Relaxed structures from a DFT study of cyclo[C(CHCH2)CHCHCHCHCH] adsorbed on Ru(10-11)

They can include metastable forms and reference structures, such as a clean host or a free molecule. Learned potentials proposed many of the starting structures, and made any amorphous part.

A slab (C8H8Ru56), relaxed in rev-vdW-DF2 with the first 28 atoms held:
72
Lattice="9.7555 0 0 -4.8777 9.4871 0 0 0 22.5" pbc="T T F"
Ru 3.493 0 6
Ru 8.371 1.355 6
Ru 3.493 2.711 6
Ru -1.385 4.066 6
Ru 3.493 5.421 6
Ru -1.385 6.777 6
Ru 3.493 8.132 6
Ru 0.866 0 6.343
Ru 5.743 1.355 6.343
Ru 0.866 2.711 6.343
Ru 5.744 4.066 6.343
Ru 0.866 5.421 6.343
Ru 5.744 6.777 6.343
Ru 0.866 8.132 6.343
Ru 7.241 0 8.058
Ru 2.363 1.355 8.058
Ru 7.241 2.711 8.058
Ru 2.363 4.066 8.058
Ru -2.515 5.421 8.058
Ru 2.363 6.777 8.058
Ru -2.515 8.132 8.058
Ru 4.614 0 8.401
Ru -0.264 1.355 8.401
Ru 4.614 2.711 8.401
Ru -0.264 4.066 8.401
Ru 4.614 5.421 8.401
Ru -0.264 6.777 8.401
Ru 4.614 8.132 8.401
Ru 1.207 0.001 10.076
Ru 1.217 2.713 10.148
Ru 6.093 4.08 10.148
Ru 6.08 6.79 10.101
Ru 6.111 1.358 10.171
Ru 1.227 5.429 10.156
Ru 1.233 8.137 10.187
Ru 8.361 0.024 10.45
Ru 3.485 1.331 10.503
Ru 8.338 2.721 10.492
Ru 3.472 4.074 10.48
Ru -1.394 5.451 10.505
Ru 3.469 6.784 10.478
Ru -1.388 8.133 10.528
Ru 0.186 1.355 12.105
Ru 5.016 2.739 12.141
Ru 0.143 4.043 12.138
Ru 5.035 5.444 12.129
Ru 5.04 8.137 12.085
Ru 4.978 0.03 12.193
Ru 0.121 6.754 12.204
Ru 2.356 2.733 12.419
Ru 7.224 4.067 12.419
Ru 2.388 5.369 12.421
Ru 2.338 0.027 12.534
Ru 7.278 1.41 12.463
Ru -2.54 6.767 12.55
Ru 2.472 8.121 12.512
C 2.811 9.401 14.301
C -0.082 6.899 14.38
C 0.577 8.19 14.402
C -0.194 9.409 14.36
H 7.197 0.922 14.463
C -1.536 6.833 14.508
C -1.652 9.341 14.493
C -2.301 8.051 14.58
C 2.018 8.226 14.581
H 3.832 9.407 14.688
H 5.152 0.814 14.787
H 0.487 6.061 14.8
H 2.749 0.689 15.018
H -1.949 5.944 14.996
H -3.288 8.009 15.042
H 2.476 7.391 15.12

A slab (C8H8Ru56), relaxed in rev-vdW-DF2 with the first 28 atoms held:
72
Lattice="9.7555 0 0 -4.8777 9.4871 0 0 0 22.5" pbc="T T F"
Ru 3.493 0 6
Ru 8.371 1.355 6
Ru 3.493 2.711 6
Ru -1.385 4.066 6
Ru 3.493 5.421 6
Ru -1.385 6.777 6
Ru 3.493 8.132 6
Ru 0.866 0 6.343
Ru 5.743 1.355 6.343
Ru 0.866 2.711 6.343
Ru 5.744 4.066 6.343
Ru 0.866 5.421 6.343
Ru 5.744 6.777 6.343
Ru 0.866 8.132 6.343
Ru 7.241 0 8.058
Ru 2.363 1.355 8.058
Ru 7.241 2.711 8.058
Ru 2.363 4.066 8.058
Ru -2.515 5.421 8.058
Ru 2.363 6.777 8.058
Ru -2.515 8.132 8.058
Ru 4.614 0 8.401
Ru -0.264 1.355 8.401
Ru 4.614 2.711 8.401
Ru -0.264 4.066 8.401
Ru 4.614 5.421 8.401
Ru -0.264 6.777 8.401
Ru 4.614 8.132 8.401
Ru 6.08 1.366 10.094
Ru 6.105 4.066 10.119
Ru 6.088 6.778 10.125
Ru 1.226 8.142 10.146
Ru 1.208 0.007 10.155
Ru 1.228 2.708 10.156
Ru 1.233 5.43 10.182
Ru 8.338 0.015 10.506
Ru 3.467 1.356 10.477
Ru 8.35 2.714 10.499
Ru 3.487 4.07 10.473
Ru -1.405 5.426 10.492
Ru 3.474 6.786 10.476
Ru -1.408 8.117 10.485
Ru 5.032 0.042 12.126
Ru 5.028 2.728 12.123
Ru 0.18 4.038 12.122
Ru 5.013 5.409 12.12
Ru 5.034 8.108 12.136
Ru 0.129 1.333 12.189
Ru 0.141 6.829 12.169
Ru 2.37 0.004 12.414
Ru 2.412 2.647 12.427
Ru 2.379 8.179 12.417
Ru 7.216 1.349 12.512
Ru 2.411 5.429 12.506
Ru -2.548 6.797 12.492
Ru 7.222 4.075 12.562
H -0.09 1.515 14.179
C 8.527 1.557 14.196
C 0.412 4.127 14.24
C -1.055 4.113 14.282
C 1.162 5.386 14.34
C -1.061 6.623 14.282
C 0.399 6.631 14.301
C 7.939 2.877 14.422
C -1.803 5.367 14.379
H 0.904 3.255 14.691
H -1.53 7.508 14.728
H 0.868 7.511 14.756
H 8.199 0.752 14.866
H -2.688 5.367 15.022
H 2.057 5.375 14.99
H 7.067 2.916 15.084

A slab (C8H8Ru56), relaxed in rev-vdW-DF2 with the first 28 atoms held:
72
Lattice="9.7555 0 0 -4.8777 9.4871 0 0 0 22.5" pbc="T T F"
Ru 3.493 0 6
Ru 8.371 1.355 6
Ru 3.493 2.711 6
Ru -1.385 4.066 6
Ru 3.493 5.421 6
Ru -1.385 6.777 6
Ru 3.493 8.132 6
Ru 0.866 0 6.343
Ru 5.743 1.355 6.343
Ru 0.866 2.711 6.343
Ru 5.744 4.066 6.343
Ru 0.866 5.421 6.343
Ru 5.744 6.777 6.343
Ru 0.866 8.132 6.343
Ru 7.241 0 8.058
Ru 2.363 1.355 8.058
Ru 7.241 2.711 8.058
Ru 2.363 4.066 8.058
Ru -2.515 5.421 8.058
Ru 2.363 6.777 8.058
Ru -2.515 8.132 8.058
Ru 4.614 0 8.401
Ru -0.264 1.355 8.401
Ru 4.614 2.711 8.401
Ru -0.264 4.066 8.401
Ru 4.614 5.421 8.401
Ru -0.264 6.777 8.401
Ru 4.614 8.132 8.401
Ru 6.097 1.363 10.142
Ru 6.095 4.07 10.128
Ru 6.095 6.782 10.134
Ru 1.217 0.002 10.16
Ru 1.211 2.723 10.16
Ru 1.224 5.431 10.16
Ru 1.215 8.139 10.16
Ru 8.359 0.004 10.502
Ru 3.466 1.362 10.485
Ru -1.366 2.714 10.501
Ru 3.454 4.062 10.487
Ru -1.362 5.422 10.493
Ru 3.459 6.782 10.48
Ru -1.385 8.12 10.509
Ru 5.01 0.04 12.14
Ru 5.026 2.711 12.134
Ru 5.028 5.416 12.126
Ru 5.009 8.109 12.133
Ru 0.135 1.335 12.185
Ru 0.093 4.083 12.173
Ru 0.105 6.806 12.245
Ru 7.213 1.366 12.412
Ru 7.179 4.057 12.389
Ru -2.574 6.777 12.4
Ru 2.374 8.184 12.435
Ru -2.515 9.444 12.446
Ru 2.43 2.687 12.478
Ru 2.47 5.468 12.508
C 1.427 1.521 14.193
H 0.312 1.511 14.336
C 0.157 4.295 14.306
C -0.334 5.669 14.31
C 0.541 6.792 14.401
C 1.59 4.071 14.497
C 1.981 6.544 14.495
H 1.845 0.589 14.628
C 2.144 2.739 14.582
H -1.387 5.808 14.581
H -0.516 3.542 14.73
C 2.472 5.207 14.659
H 2.624 7.366 14.842
H 0.152 7.729 14.805
H 3.481 5.033 15.039
H 3.102 2.626 15.098

A slab (C8H8Ru56), relaxed in rev-vdW-DF2 with the first 28 atoms held:
72
Lattice="9.7555 0 0 -4.8777 9.4871 0 0 0 22.5" pbc="T T F"
Ru 3.493 0 6
Ru 8.371 1.355 6
Ru 3.493 2.711 6
Ru -1.385 4.066 6
Ru 3.493 5.421 6
Ru -1.385 6.777 6
Ru 3.493 8.132 6
Ru 0.866 0 6.343
Ru 5.743 1.355 6.343
Ru 0.866 2.711 6.343
Ru 5.744 4.066 6.343
Ru 0.866 5.421 6.343
Ru 5.744 6.777 6.343
Ru 0.866 8.132 6.343
Ru 7.241 0 8.058
Ru 2.363 1.355 8.058
Ru 7.241 2.711 8.058
Ru 2.363 4.066 8.058
Ru -2.515 5.421 8.058
Ru 2.363 6.777 8.058
Ru -2.515 8.132 8.058
Ru 4.614 0 8.401
Ru -0.264 1.355 8.401
Ru 4.614 2.711 8.401
Ru -0.264 4.066 8.401
Ru 4.614 5.421 8.401
Ru -0.264 6.777 8.401
Ru 4.614 8.132 8.401
Ru 1.217 2.723 10.141
Ru 6.098 4.075 10.142
Ru 1.215 5.437 10.133
Ru 1.245 8.133 10.149
Ru 1.226 0.009 10.157
Ru 6.094 1.355 10.152
Ru 6.114 6.782 10.158
Ru 3.468 1.369 10.48
Ru 8.348 2.718 10.482
Ru 3.48 4.092 10.491
Ru -1.408 5.424 10.473
Ru 3.518 6.786 10.511
Ru -1.41 8.159 10.466
Ru 3.496 9.474 10.502
Ru 5.035 0.006 12.125
Ru 0.118 1.401 12.135
Ru 4.997 2.691 12.14
Ru 0.129 4.085 12.135
Ru 0.131 6.787 12.111
Ru 4.956 5.43 12.211
Ru 5.041 8.181 12.171
Ru 7.219 1.363 12.422
Ru 2.333 2.747 12.407
Ru 7.223 4.022 12.406
Ru 2.431 0.087 12.539
Ru 2.316 5.384 12.48
Ru -2.404 6.688 12.526
Ru 2.352 8.132 12.46
C 2.952 6.447 14.234
C 4.365 6.029 14.319
C 5.238 8.419 14.333
C 5.457 6.984 14.375
H 2.75 7.534 14.457
C -3.386 9.328 14.539
C -2.948 6.49 14.594
C -1.837 7.387 14.581
C -2.052 8.827 14.599
H 4.272 8.793 14.684
H 4.548 5.085 14.848
H 2.264 5.88 14.888
H -0.866 7.014 14.917
H 1.269 0.823 14.962
H 6.922 5.472 14.978
H -1.261 9.455 15.018

A slab (C8H8Ru56), relaxed in rev-vdW-DF2 with the first 28 atoms held:
72
Lattice="9.7555 0 0 -4.8777 9.4871 0 0 0 22.5" pbc="T T F"
Ru 3.493 0 6
Ru 8.371 1.355 6
Ru 3.493 2.711 6
Ru -1.385 4.066 6
Ru 3.493 5.421 6
Ru -1.385 6.777 6
Ru 3.493 8.132 6
Ru 0.866 0 6.343
Ru 5.743 1.355 6.343
Ru 0.866 2.711 6.343
Ru 5.744 4.066 6.343
Ru 0.866 5.421 6.343
Ru 5.744 6.777 6.343
Ru 0.866 8.132 6.343
Ru 7.241 0 8.058
Ru 2.363 1.355 8.058
Ru 7.241 2.711 8.058
Ru 2.363 4.066 8.058
Ru -2.515 5.421 8.058
Ru 2.363 6.777 8.058
Ru -2.515 8.132 8.058
Ru 4.614 0 8.401
Ru -0.264 1.355 8.401
Ru 4.614 2.711 8.401
Ru -0.264 4.066 8.401
Ru 4.614 5.421 8.401
Ru -0.264 6.777 8.401
Ru 4.614 8.132 8.401
Ru 1.212 2.714 10.145
Ru 6.097 4.079 10.144
Ru 6.102 6.784 10.127
Ru -3.657 9.485 10.134
Ru 6.094 1.359 10.155
Ru 1.231 5.43 10.177
Ru 1.225 8.136 10.163
Ru 3.472 1.352 10.5
Ru 8.344 2.7 10.483
Ru 3.463 4.069 10.491
Ru -1.381 5.436 10.49
Ru 3.463 6.777 10.482
Ru -1.384 8.138 10.481
Ru 3.459 9.484 10.488
Ru 0.142 1.344 12.141
Ru 5.008 2.746 12.13
Ru 0.103 4.033 12.12
Ru 5.034 5.431 12.134
Ru 5.002 8.14 12.135
Ru 5.018 0.033 12.213
Ru 0.12 6.725 12.18
Ru 2.316 0.021 12.437
Ru 7.261 1.432 12.42
Ru 2.337 2.705 12.418
Ru 7.215 4.068 12.417
Ru -2.573 6.78 12.455
Ru 2.417 8.178 12.487
Ru 2.451 5.342 12.571
C -1.029 7.38 14.09
C -0.829 8.838 14.144
C 0.095 6.495 14.309
C 0.508 9.347 14.374
H -2.012 7.003 14.489
C 1.438 7.005 14.496
C 1.653 8.435 14.521
H -0.128 5.48 14.647
H -1.667 9.439 14.559
C 2.402 4.662 14.689
C 2.545 6.081 14.668
H 5.48 0.849 14.831
H 1.441 4.207 14.942
H 3.512 6.526 14.916
H 3.271 4.087 15.018
H 2.522 8.804 15.077
